Relaxed structures: Au(111) on BaWO4(101) (scheelite structure)

The metal film is strained to fit the substrate, and the learned potential PET-MAD placed it. DFT then relaxed the substrate's upper half and the film's two nearest planes, with the rest of the film rigid.

The substrate's slab alone (12 Ba, 48 O and 12 W atoms), relaxed in r2SCAN+rVV10:
72
Lattice="2.1203 5.199 0 -20.1819 5.199 0 0 0 30.1605" pbc="T T F"
O -14.711 4.12 5.5
O -7.277 4.12 5.5
O 0.157 4.12 5.5
Ba -12.169 4.893 5.621
Ba -4.735 4.893 5.621
Ba -17.483 10.092 5.621
O -10.06 3.437 5.849
O -2.626 3.437 5.849
O -15.374 8.636 5.849
O -4.798 1.242 6.377
O -17.546 6.441 6.377
O -10.112 6.441 6.377
W -8.46 3.404 6.611
W -1.026 3.404 6.611
W -13.774 8.603 6.611
O -0.538 1.693 6.879
O -13.286 6.892 6.879
O -5.852 6.892 6.879
O -12.799 3.645 7.792
O -5.365 3.645 7.792
O -18.113 8.844 7.792
W -4.781 1.962 7.989
W -17.529 7.161 7.989
W -10.095 7.161 7.989
O -15.927 4.262 8.184
O -8.493 4.262 8.184
O -1.059 4.262 8.184
O -3.159 2.045 8.727
O -15.907 7.244 8.727
O -8.473 7.244 8.727
O -18.598 6.19 9.041
O -11.164 6.19 9.041
O -3.73 6.19 9.041
Ba -1.073 0.438 9.259
Ba -13.821 5.637 9.259
Ba -6.387 5.637 9.259
Ba -10.03 4.102 10.472
Ba -2.595 4.102 10.472
Ba -15.343 9.301 10.472
O -12.694 3.572 10.755
O -5.26 3.572 10.755
O -18.008 8.771 10.755
O -7.951 2.498 11.037
O -0.517 2.498 11.037
O -13.265 7.697 11.037
O -15.38 5.473 11.587
O -7.946 5.473 11.587
O -0.512 5.473 11.587
W -6.33 2.579 11.783
W -19.078 7.778 11.783
W -11.644 7.778 11.783
O -18.481 6.098 11.97
O -11.047 6.098 11.97
O -3.613 6.098 11.97
O -10.568 2.85 12.878
O -3.134 2.85 12.878
O -15.882 8.049 12.878
W -2.661 1.138 13.157
W -15.409 6.337 13.157
W -7.975 6.337 13.157
O -6.324 3.281 13.402
O 1.11 3.281 13.402
O -11.637 8.48 13.402
O -1.06 1.097 13.915
O -13.808 6.296 13.915
O -6.374 6.296 13.915
Ba -11.694 4.843 14.132
Ba -4.26 4.843 14.132
Ba -17.007 10.042 14.132
O -16.592 5.635 14.275
O -9.158 5.635 14.275
O -1.724 5.635 14.275

The strained film alone (64 Au atoms), relaxed in r2SCAN+rVV10:
64
Lattice="2.1203 5.199 0 -20.1819 5.199 0 0 0 30.1605" pbc="T T F"
Au -0.384 0.107 16.434
Au -5.164 2.057 16.434
Au -2.244 2.382 16.434
Au 0.677 2.707 16.434
Au -12.865 3.681 16.434
Au -9.944 4.006 16.434
Au -7.024 4.331 16.434
Au -4.104 4.656 16.434
Au -1.184 4.981 16.434
Au -17.645 5.631 16.434
Au -14.725 5.956 16.434
Au -11.805 6.281 16.434
Au -8.884 6.606 16.434
Au -5.964 6.931 16.434
Au -16.585 8.231 16.434
Au -13.665 8.556 16.434
Au -3.596 1.416 18.842
Au -0.675 1.741 18.842
Au -11.296 3.041 18.842
Au -8.376 3.366 18.842
Au -5.456 3.691 18.842
Au -2.535 4.016 18.842
Au 0.385 4.341 18.842
Au -16.077 4.991 18.842
Au -13.156 5.316 18.842
Au -10.236 5.641 18.842
Au -7.316 5.966 18.842
Au -4.395 6.291 18.842
Au -17.937 7.265 18.842
Au -15.017 7.59 18.842
Au -12.096 7.915 18.842
Au -16.877 9.865 18.842
Au -2.015 0.773 21.197
Au -6.796 2.722 21.197
Au -3.875 3.047 21.197
Au -0.955 3.372 21.197
Au -14.497 4.347 21.197
Au -11.576 4.672 21.197
Au -8.656 4.997 21.197
Au -5.736 5.322 21.197
Au -2.815 5.647 21.197
Au -19.277 6.297 21.197
Au -16.357 6.622 21.197
Au -13.436 6.947 21.197
Au -10.516 7.271 21.197
Au -7.596 7.596 21.197
Au -18.217 8.896 21.197
Au -15.296 9.221 21.197
Au -0.422 0.123 23.565
Au -5.202 2.072 23.565
Au -2.282 2.397 23.565
Au 0.638 2.722 23.565
Au -12.903 3.697 23.565
Au -9.983 4.022 23.565
Au -7.062 4.347 23.565
Au -4.142 4.672 23.565
Au -1.222 4.997 23.565
Au -17.683 5.647 23.565
Au -14.763 5.972 23.565
Au -11.843 6.297 23.565
Au -8.923 6.622 23.565
Au -6.002 6.947 23.565
Au -16.623 8.246 23.565
Au -13.703 8.571 23.565
